Relaxed structures from a DFT study of Ni(Me-amd)2 adsorbed on Al/Ni-terminated NiAl(110)

They can include metastable forms and reference structures, such as a clean host or a free molecule. Learned potentials proposed many of the starting structures, and made any amorphous part.

A slab (Al56C8H18N4Ni57), relaxed in rev-vdW-DF2 with the first 56 atoms held:
143
Lattice="14.112 0 0 -4.704 11.6418 0 0 0 25" pbc="T T F"
Ni 0 0 6
Ni 7.056 0 6
Al 4.704 0.832 6
Al 11.76 0.832 6
Ni 2.352 1.663 6
Ni 9.408 1.663 6
Al 0 2.495 6
Al 7.056 2.495 6
Ni 4.704 3.326 6
Ni 11.76 3.326 6
Al 2.352 4.158 6
Al 9.408 4.158 6
Ni 0 4.989 6
Ni 7.056 4.989 6
Al -2.352 5.821 6
Al 4.704 5.821 6
Ni 2.352 6.652 6
Ni 9.408 6.652 6
Al 0 7.484 6
Al 7.056 7.484 6
Ni -2.352 8.316 6
Ni 4.704 8.316 6
Al 2.352 9.147 6
Al 9.408 9.147 6
Ni 0 9.979 6
Ni 7.056 9.979 6
Al -2.352 10.81 6
Al 4.704 10.81 6
Ni 3.528 0 8.037
Ni 10.584 0 8.037
Al 1.176 0.832 8.037
Al 8.232 0.832 8.037
Ni 5.88 1.663 8.037
Ni 12.936 1.663 8.037
Al 3.528 2.495 8.037
Al 10.584 2.495 8.037
Ni 1.176 3.326 8.037
Ni 8.232 3.326 8.037
Al -1.176 4.158 8.037
Al 5.88 4.158 8.037
Ni 3.528 4.989 8.037
Ni 10.584 4.989 8.037
Al 1.176 5.821 8.037
Al 8.232 5.821 8.037
Ni -1.176 6.652 8.037
Ni 5.88 6.652 8.037
Al 3.528 7.484 8.037
Al 10.584 7.484 8.037
Ni 1.176 8.316 8.037
Ni 8.232 8.316 8.037
Al -1.176 9.147 8.037
Al 5.88 9.147 8.037
Ni -3.528 9.979 8.037
Ni 3.528 9.979 8.037
Al 1.176 10.81 8.037
Al 8.232 10.81 8.037
Ni 2.351 1.662 10.04
Ni 9.426 1.678 10.027
Ni 4.705 3.327 10.04
Ni 11.742 3.311 10.027
Ni 7.044 5.002 10.048
Al 11.722 5.795 10.033
Ni 9.385 6.646 10.033
Ni 7.079 9.985 10.033
Al 4.742 10.836 10.033
Ni -4.692 11.629 10.048
Ni 7.063 -0.001 10.091
Al 4.71 0.832 10.07
Al 11.782 0.835 10.051
Al -0.003 2.483 10.061
Al 7.059 2.506 10.061
Al 2.346 4.157 10.07
Al 9.386 4.154 10.051
Ni -0.008 4.99 10.091
Al 4.694 5.824 10.068
Ni 2.342 6.663 10.124
Al -0.06 7.44 10.052
Al 7.054 7.488 10.06
Ni -2.346 8.309 10.093
Ni 4.698 8.322 10.093
Al 9.41 9.143 10.06
Al 2.412 9.191 10.052
Ni 0.01 9.968 10.124
Al -2.343 10.807 10.068
Ni 1.176 8.315 11.764
Ni 10.644 0.036 11.967
Ni 12.941 1.638 12
Ni 5.891 1.677 11.985
Ni 1.165 3.313 11.985
Ni 8.227 3.351 12
Ni 3.51 4.997 11.99
Ni 10.524 4.953 11.967
Ni -1.297 6.566 12.03
Ni 5.871 6.659 11.983
Ni 8.232 8.316 11.994
Ni -3.519 9.972 11.983
Ni 3.649 10.066 12.03
Ni -1.158 11.633 11.99
Al 8.266 0.891 12.126
Al -1.21 4.098 12.126
Al 10.525 7.472 12.129
Al 5.939 9.159 12.129
Al 1.195 0.822 12.2
Al 3.528 2.495 12.2
Al 10.584 2.495 12.21
Al 5.861 4.168 12.2
Al 8.207 5.83 12.206
Al 8.257 10.802 12.206
Al 1.14 5.808 12.326
Al 3.543 7.511 12.327
Al -1.191 9.12 12.327
Al 1.211 10.823 12.325
C -0.843 6.882 13.966
C 3.195 9.749 13.965
N 0.608 6.47 14.108
N 3.104 8.244 14.108
Ni 1.176 8.316 14.143
N -0.752 8.387 14.109
N 1.744 10.161 14.107
H -1.793 5.133 14.827
H 11.306 6.565 14.83
H 5.158 10.066 14.831
H 4.144 11.498 14.828
C -1.772 6.222 14.973
C 4.124 10.409 14.974
H 2.026 5.347 15.176
H 3.695 6.536 15.178
H -1.343 10.095 15.179
H 0.327 11.284 15.175
H 6.682 0.254 15.327
H 0.374 4.736 15.328
C 0.978 5.657 15.285
C 3.753 7.627 15.283
H 4.823 7.889 15.319
H -2.47 8.742 15.321
C -1.4 9.004 15.284
C 1.374 10.974 15.284
H -1.484 6.423 16.02
H 3.835 10.207 16.02
H 0.862 6.2 16.238
H 3.285 7.921 16.238
H -0.932 8.71 16.239
H 1.49 10.431 16.237

A slab (Al56C8H18N4Ni57), relaxed in rev-vdW-DF2 with the first 56 atoms held:
143
Lattice="14.112 0 0 -4.704 11.6418 0 0 0 25" pbc="T T F"
Ni 0 0 6
Ni 7.056 0 6
Al 4.704 0.832 6
Al 11.76 0.832 6
Ni 2.352 1.663 6
Ni 9.408 1.663 6
Al 0 2.495 6
Al 7.056 2.495 6
Ni 4.704 3.326 6
Ni 11.76 3.326 6
Al 2.352 4.158 6
Al 9.408 4.158 6
Ni 0 4.989 6
Ni 7.056 4.989 6
Al -2.352 5.821 6
Al 4.704 5.821 6
Ni 2.352 6.652 6
Ni 9.408 6.652 6
Al 0 7.484 6
Al 7.056 7.484 6
Ni -2.352 8.316 6
Ni 4.704 8.316 6
Al 2.352 9.147 6
Al 9.408 9.147 6
Ni 0 9.979 6
Ni 7.056 9.979 6
Al -2.352 10.81 6
Al 4.704 10.81 6
Ni 3.528 0 8.037
Ni 10.584 0 8.037
Al 1.176 0.832 8.037
Al 8.232 0.832 8.037
Ni 5.88 1.663 8.037
Ni 12.936 1.663 8.037
Al 3.528 2.495 8.037
Al 10.584 2.495 8.037
Ni 1.176 3.326 8.037
Ni 8.232 3.326 8.037
Al -1.176 4.158 8.037
Al 5.88 4.158 8.037
Ni 3.528 4.989 8.037
Ni 10.584 4.989 8.037
Al 1.176 5.821 8.037
Al 8.232 5.821 8.037
Ni -1.176 6.652 8.037
Ni 5.88 6.652 8.037
Al 3.528 7.484 8.037
Al 10.584 7.484 8.037
Ni 1.176 8.316 8.037
Ni 8.232 8.316 8.037
Al -1.176 9.147 8.037
Al 5.88 9.147 8.037
Ni -3.528 9.979 8.037
Ni 3.528 9.979 8.037
Al 1.176 10.81 8.037
Al 8.232 10.81 8.037
Ni 11.753 3.322 10.043
Al 9.419 4.169 10.05
Ni -0.016 4.978 10.029
Ni 7.068 5.004 10.026
Al 4.718 5.833 10.043
Ni 2.349 6.658 10.027
Ni 9.41 6.66 10.047
Al -0.016 7.468 10.048
Ni -2.372 8.319 10.022
Ni 4.714 8.324 10.027
Ni 7.062 9.982 10.039
Ni 9.405 11.63 10.033
Ni 7.078 0.026 10.091
Al 4.684 0.816 10.092
Al 11.755 0.834 10.07
Ni 2.379 1.679 10.142
Ni 9.392 1.665 10.073
Al -0.01 2.48 10.053
Al 7.056 2.51 10.066
Ni 4.683 3.318 10.072
Al 2.344 4.163 10.081
Al 11.754 5.821 10.07
Al 7.06 7.49 10.072
Al 2.353 9.14 10.053
Al 9.402 9.146 10.065
Ni -0.015 9.984 10.058
Al -2.335 10.837 10.133
Al 4.718 10.823 10.05
Ni 3.582 9.985 11.938
Ni 10.567 0.006 11.995
Ni 5.82 1.742 11.953
Ni 12.914 1.663 11.999
Ni 1.128 3.306 11.968
Ni 8.267 3.364 11.96
Ni 10.576 4.992 11.998
Ni 3.555 5.063 11.952
Ni -1.183 6.628 11.995
Ni 5.874 6.67 11.992
Ni 1.146 8.263 11.966
Ni 8.226 8.316 12.002
Ni -3.569 9.946 11.994
Al 1.126 0.807 12.144
Al 5.9 4.195 12.149
Al -1.207 9.098 12.098
Al 1.231 10.714 12.083
Ni 3.584 0.045 12.238
Al 10.579 2.497 12.192
Al -1.19 4.15 12.199
Al 1.171 5.798 12.167
Al 8.227 5.834 12.196
Al 3.52 7.518 12.175
Al 10.58 7.474 12.205
Al 5.891 9.154 12.192
Al 8.216 10.813 12.205
Al 8.187 0.84 12.414
Al 3.522 2.592 12.384
Ni 5.667 0.441 13.98
N 3.727 0.216 14.318
N 7.591 0.858 14.339
N 3.306 2.512 14.331
H 3.348 4.595 14.433
H 7.726 2.954 14.482
H -0.696 9.784 14.524
C 3.288 1.345 14.96
H 1.52 8.638 14.997
H -2.316 10.338 15.004
C -1.243 10.592 15.027
C 7.893 2.074 15.122
C 3.077 3.747 15.081
C 3.069 11.314 15.095
N 1.959 10.663 15.206
H 5.19 11.603 15.226
H 2.018 3.879 15.362
H 4.675 9.913 15.356
H 8.946 2.089 15.453
C 4.416 10.944 15.64
C 1.879 9.334 15.777
H 7.237 2.14 16.008
H 3.708 3.794 15.984
H -0.889 10.622 16.07
H 2.841 8.958 16.158
H 1.885 0.499 16.344
C 2.714 1.223 16.348
H 1.143 9.326 16.596
H 2.329 2.178 16.711
H 4.433 11.01 16.74
H 3.463 0.853 17.065

A slab (Al56C8H18N4Ni57), relaxed in rev-vdW-DF2 with the first 56 atoms held:
143
Lattice="14.112 0 0 -4.704 11.6418 0 0 0 25" pbc="T T F"
Ni 0 0 6
Ni 7.056 0 6
Al 4.704 0.832 6
Al 11.76 0.832 6
Ni 2.352 1.663 6
Ni 9.408 1.663 6
Al 0 2.495 6
Al 7.056 2.495 6
Ni 4.704 3.326 6
Ni 11.76 3.326 6
Al 2.352 4.158 6
Al 9.408 4.158 6
Ni 0 4.989 6
Ni 7.056 4.989 6
Al -2.352 5.821 6
Al 4.704 5.821 6
Ni 2.352 6.652 6
Ni 9.408 6.652 6
Al 0 7.484 6
Al 7.056 7.484 6
Ni -2.352 8.316 6
Ni 4.704 8.316 6
Al 2.352 9.147 6
Al 9.408 9.147 6
Ni 0 9.979 6
Ni 7.056 9.979 6
Al -2.352 10.81 6
Al 4.704 10.81 6
Ni 3.528 0 8.037
Ni 10.584 0 8.037
Al 1.176 0.832 8.037
Al 8.232 0.832 8.037
Ni 5.88 1.663 8.037
Ni 12.936 1.663 8.037
Al 3.528 2.495 8.037
Al 10.584 2.495 8.037
Ni 1.176 3.326 8.037
Ni 8.232 3.326 8.037
Al -1.176 4.158 8.037
Al 5.88 4.158 8.037
Ni 3.528 4.989 8.037
Ni 10.584 4.989 8.037
Al 1.176 5.821 8.037
Al 8.232 5.821 8.037
Ni -1.176 6.652 8.037
Ni 5.88 6.652 8.037
Al 3.528 7.484 8.037
Al 10.584 7.484 8.037
Ni 1.176 8.316 8.037
Ni 8.232 8.316 8.037
Al -1.176 9.147 8.037
Al 5.88 9.147 8.037
Ni -3.528 9.979 8.037
Ni 3.528 9.979 8.037
Al 1.176 10.81 8.037
Al 8.232 10.81 8.037
Ni 0.01 0.008 10.028
Ni 2.354 1.661 10.047
Ni 4.694 3.317 10.031
Ni 0.018 4.999 10.021
Ni 2.354 6.653 10.049
Ni 4.696 8.309 10.036
Ni 0.004 9.98 10.034
Ni 7.046 9.983 10.018
Ni 2.343 11.636 10.031
Al 4.699 0.827 10.065
Al 11.761 0.824 10.073
Ni 9.426 1.678 10.085
Al 0.009 2.504 10.055
Al 7.046 2.487 10.054
Ni 11.744 3.303 10.066
Al 2.355 4.157 10.072
Al 9.407 4.16 10.063
Ni 7.073 5.004 10.073
Al -2.348 5.817 10.072
Al 4.696 5.81 10.053
Al 0.01 7.493 10.053
Al 7.057 7.487 10.063
Ni -2.368 8.299 10.076
Al 2.353 9.146 10.071
Al 9.411 9.157 10.056
Al -2.345 10.81 10.061
Al 4.693 10.805 10.059
Ni 9.42 6.657 10.165
Ni 8.231 8.36 11.945
Ni 3.526 0.002 11.997
Ni 5.86 1.646 11.988
Ni 12.957 1.672 11.959
Ni 1.184 3.321 11.994
Ni 8.213 3.303 11.967
Ni 10.602 4.926 11.979
Ni 3.525 4.99 11.995
Ni 5.862 6.638 11.955
Ni -1.141 6.676 11.962
Ni 1.185 8.314 11.996
Ni -3.527 9.988 11.97
Ni 3.529 9.967 12
Ni 5.859 11.622 11.973
Al 8.205 0.809 12.139
Al 5.863 4.136 12.134
Al -1.149 4.181 12.125
Al -1.162 9.159 12.146
Al 1.175 0.828 12.192
Al 3.528 2.495 12.2
Al 1.179 5.818 12.201
Al 3.531 7.48 12.198
Al 5.885 9.138 12.184
Al 1.174 10.804 12.2
Al 8.226 10.825 12.187
Al 8.243 5.851 12.331
Al 10.605 2.454 12.424
Al 10.589 7.478 12.398
Ni 9.408 4.191 14.05
N 8.495 5.898 14.317
N 10.562 2.618 14.424
N 10.443 7.255 14.368
H 6.447 5.437 14.47
H 12.525 3.367 14.63
H -2.172 8.695 14.591
H 6.425 2.423 14.94
C 9.578 6.465 14.991
H 10.45 0.036 15.082
C 9.542 1.965 15.144
C 7.251 5.826 15.112
H 12.328 1.708 15.225
N 8.475 2.698 15.183
C 11.837 2.694 15.16
C -2.606 7.866 15.166
H 6.951 6.838 15.432
H -1.794 7.15 15.383
C 9.784 0.613 15.741
C 7.199 2.261 15.71
H 8.851 0.051 15.871
H 7.178 1.199 16
H 7.336 5.168 15.988
H -2.988 8.286 16.109
H 11.676 3.094 16.177
C 9.673 6.263 16.485
H 6.934 2.871 16.588
H 10.268 0.708 16.728
H 9.131 5.365 16.798
H 10.721 6.153 16.79
H 9.256 7.125 17.036

A slab (Al56C8H18N4Ni57), relaxed in rev-vdW-DF2 with the first 56 atoms held:
143
Lattice="14.112 0 0 -4.704 11.6418 0 0 0 25" pbc="T T F"
Ni 0 0 6
Ni 7.056 0 6
Al 4.704 0.832 6
Al 11.76 0.832 6
Ni 2.352 1.663 6
Ni 9.408 1.663 6
Al 0 2.495 6
Al 7.056 2.495 6
Ni 4.704 3.326 6
Ni 11.76 3.326 6
Al 2.352 4.158 6
Al 9.408 4.158 6
Ni 0 4.989 6
Ni 7.056 4.989 6
Al -2.352 5.821 6
Al 4.704 5.821 6
Ni 2.352 6.652 6
Ni 9.408 6.652 6
Al 0 7.484 6
Al 7.056 7.484 6
Ni -2.352 8.316 6
Ni 4.704 8.316 6
Al 2.352 9.147 6
Al 9.408 9.147 6
Ni 0 9.979 6
Ni 7.056 9.979 6
Al -2.352 10.81 6
Al 4.704 10.81 6
Ni 3.528 0 8.037
Ni 10.584 0 8.037
Al 1.176 0.832 8.037
Al 8.232 0.832 8.037
Ni 5.88 1.663 8.037
Ni 12.936 1.663 8.037
Al 3.528 2.495 8.037
Al 10.584 2.495 8.037
Ni 1.176 3.326 8.037
Ni 8.232 3.326 8.037
Al -1.176 4.158 8.037
Al 5.88 4.158 8.037
Ni 3.528 4.989 8.037
Ni 10.584 4.989 8.037
Al 1.176 5.821 8.037
Al 8.232 5.821 8.037
Ni -1.176 6.652 8.037
Ni 5.88 6.652 8.037
Al 3.528 7.484 8.037
Al 10.584 7.484 8.037
Ni 1.176 8.316 8.037
Ni 8.232 8.316 8.037
Al -1.176 9.147 8.037
Al 5.88 9.147 8.037
Ni -3.528 9.979 8.037
Ni 3.528 9.979 8.037
Al 1.176 10.81 8.037
Al 8.232 10.81 8.037
Ni 0.01 0.008 10.029
Ni 2.354 1.661 10.047
Ni 4.694 3.317 10.031
Ni 0.018 4.999 10.021
Ni 2.355 6.652 10.049
Ni 4.697 8.309 10.036
Ni 0.004 9.98 10.034
Ni 7.047 9.983 10.018
Ni 2.343 11.636 10.031
Al 4.699 0.826 10.065
Al 11.761 0.823 10.073
Ni 9.426 1.677 10.085
Al 0.01 2.504 10.055
Al 7.046 2.487 10.054
Ni 11.745 3.303 10.066
Al 2.355 4.157 10.072
Al 9.407 4.159 10.063
Ni 7.074 5.004 10.073
Al -2.348 5.816 10.072
Al 4.696 5.81 10.053
Al 0.011 7.493 10.053
Al 7.057 7.487 10.063
Ni -2.368 8.299 10.076
Al 2.353 9.146 10.071
Al 9.412 9.156 10.056
Al -2.345 10.81 10.061
Al 4.693 10.804 10.059
Ni 9.42 6.656 10.165
Ni 8.232 8.359 11.945
Ni 3.526 0.002 11.997
Ni 5.86 1.645 11.988
Ni 12.957 1.672 11.959
Ni 1.184 3.321 11.994
Ni 8.212 3.302 11.966
Ni 10.602 4.924 11.979
Ni 3.526 4.99 11.995
Ni 5.862 6.638 11.955
Ni -1.139 6.675 11.961
Ni 1.185 8.313 11.996
Ni -3.527 9.987 11.971
Ni 3.529 9.966 12
Ni 5.859 11.621 11.974
Al 8.205 0.809 12.138
Al 5.863 4.136 12.134
Al -1.148 4.181 12.125
Al -1.162 9.159 12.145
Al 1.175 0.827 12.192
Al 3.528 2.495 12.2
Al 1.18 5.817 12.201
Al 3.531 7.48 12.198
Al 5.885 9.137 12.185
Al 1.174 10.803 12.2
Al 8.226 10.825 12.187
Al 8.244 5.85 12.331
Al 10.605 2.453 12.424
Al 10.59 7.478 12.399
Ni 9.409 4.19 14.049
N 8.498 5.898 14.317
N 10.561 2.614 14.425
N 10.452 7.244 14.368
H 6.448 5.447 14.471
H 12.529 3.349 14.628
H -2.148 8.67 14.593
H 6.414 2.477 14.962
C 9.586 6.455 14.991
H 10.467 0.042 15.105
C 9.539 1.964 15.143
C 7.255 5.828 15.113
H 12.318 1.697 15.235
N 8.473 2.699 15.18
C 11.835 2.687 15.162
C -2.588 7.842 15.165
H 6.961 6.84 15.438
H -1.781 7.117 15.375
C 9.773 0.612 15.742
C 7.197 2.263 15.708
H 8.841 0.042 15.835
H 7.158 1.189 15.947
H 7.338 5.166 15.986
H -2.961 8.259 16.112
H 11.676 3.095 16.176
C 9.684 6.247 16.484
H 6.959 2.835 16.621
H 10.219 0.705 16.747
H 9.137 5.351 16.794
H 10.732 6.128 16.786
H 9.275 7.11 17.039

A slab (Al56C8H18N4Ni57), relaxed in rev-vdW-DF2 with the first 56 atoms held:
143
Lattice="14.112 0 0 -4.704 11.6418 0 0 0 25" pbc="T T F"
Ni 0 0 6
Ni 7.056 0 6
Al 4.704 0.832 6
Al 11.76 0.832 6
Ni 2.352 1.663 6
Ni 9.408 1.663 6
Al 0 2.495 6
Al 7.056 2.495 6
Ni 4.704 3.326 6
Ni 11.76 3.326 6
Al 2.352 4.158 6
Al 9.408 4.158 6
Ni 0 4.989 6
Ni 7.056 4.989 6
Al -2.352 5.821 6
Al 4.704 5.821 6
Ni 2.352 6.652 6
Ni 9.408 6.652 6
Al 0 7.484 6
Al 7.056 7.484 6
Ni -2.352 8.316 6
Ni 4.704 8.316 6
Al 2.352 9.147 6
Al 9.408 9.147 6
Ni 0 9.979 6
Ni 7.056 9.979 6
Al -2.352 10.81 6
Al 4.704 10.81 6
Ni 3.528 0 8.037
Ni 10.584 0 8.037
Al 1.176 0.832 8.037
Al 8.232 0.832 8.037
Ni 5.88 1.663 8.037
Ni 12.936 1.663 8.037
Al 3.528 2.495 8.037
Al 10.584 2.495 8.037
Ni 1.176 3.326 8.037
Ni 8.232 3.326 8.037
Al -1.176 4.158 8.037
Al 5.88 4.158 8.037
Ni 3.528 4.989 8.037
Ni 10.584 4.989 8.037
Al 1.176 5.821 8.037
Al 8.232 5.821 8.037
Ni -1.176 6.652 8.037
Ni 5.88 6.652 8.037
Al 3.528 7.484 8.037
Al 10.584 7.484 8.037
Ni 1.176 8.316 8.037
Ni 8.232 8.316 8.037
Al -1.176 9.147 8.037
Al 5.88 9.147 8.037
Ni -3.528 9.979 8.037
Ni 3.528 9.979 8.037
Al 1.176 10.81 8.037
Al 8.232 10.81 8.037
Ni 0.011 0.008 10.03
Al 7.04 2.493 10.049
Ni 4.684 3.318 10.02
Ni 0.019 4.998 10.021
Al -2.336 5.824 10.048
Ni 4.692 8.309 10.03
Ni 0 9.979 10.026
Ni 7.056 9.979 10.014
Ni 7.073 0.014 10.072
Al 4.696 0.824 10.054
Al 11.762 0.827 10.063
Ni 2.353 1.661 10.051
Al 0.011 2.505 10.056
Ni 11.749 3.302 10.059
Al 2.352 4.158 10.072
Al 9.408 4.158 10.051
Ni 7.067 5.015 10.058
Al 4.692 5.812 10.055
Ni 2.351 6.656 10.051
Al 0.007 7.492 10.055
Al 7.053 7.49 10.063
Ni -2.37 8.302 10.072
Al 2.348 9.149 10.061
Al 9.413 9.155 10.059
Al -2.348 10.809 10.061
Al 4.698 10.803 10.059
Ni 9.396 1.661 10.16
Ni 9.419 6.656 10.16
Ni 8.174 3.355 11.93
Ni 10.641 4.964 11.931
Ni 8.228 8.353 11.948
Ni 5.882 11.606 11.949
Ni 3.522 0.004 11.991
Ni 5.86 1.646 11.961
Ni 12.958 1.673 11.957
Ni 1.186 3.322 11.996
Ni 3.517 4.995 11.996
Ni 5.856 6.644 11.956
Ni -1.158 6.671 11.962
Ni 1.181 8.312 11.991
Ni -3.525 9.981 11.976
Ni 3.525 9.978 11.977
Al 5.846 4.138 12.131
Al -1.143 4.179 12.132
Al -1.165 9.157 12.147
Al 1.164 10.801 12.147
Al 1.174 0.826 12.194
Al 3.531 2.496 12.199
Al 1.172 5.821 12.199
Al 3.529 7.491 12.194
Al 5.879 9.138 12.188
Al 8.232 10.821 12.188
Al 10.587 2.46 12.331
Al 8.227 5.858 12.331
Al 8.236 0.841 12.413
Al 10.578 7.476 12.413
Ni 9.407 4.161 13.947
N 10.313 2.484 14.337
N 8.498 5.837 14.338
N 8.391 1.105 14.39
H 12.37 2.929 14.446
H 6.444 5.38 14.443
N 10.414 7.224 14.391
H -2.172 8.642 14.589
H 2.15 11.341 14.589
C 9.269 1.869 15.021
C 9.537 6.461 15.023
C 11.552 2.666 15.132
C 7.258 5.649 15.13
C 7.333 0.483 15.191
C -2.646 7.856 15.192
H 6.552 1.211 15.47
H -1.861 7.134 15.475
H 11.833 1.72 15.622
H 6.971 6.595 15.618
H 11.474 3.466 15.885
H 7.34 4.851 15.885
H 7.731 0.005 16.098
H -3.05 8.335 16.096
C 9.203 2.014 16.523
C 9.596 6.325 16.525
H 8.166 2.163 16.851
H 9.802 2.86 16.873
H 8.999 5.479 16.878
H 10.632 6.182 16.858
H 9.577 1.104 17.024
H 9.217 7.237 17.02
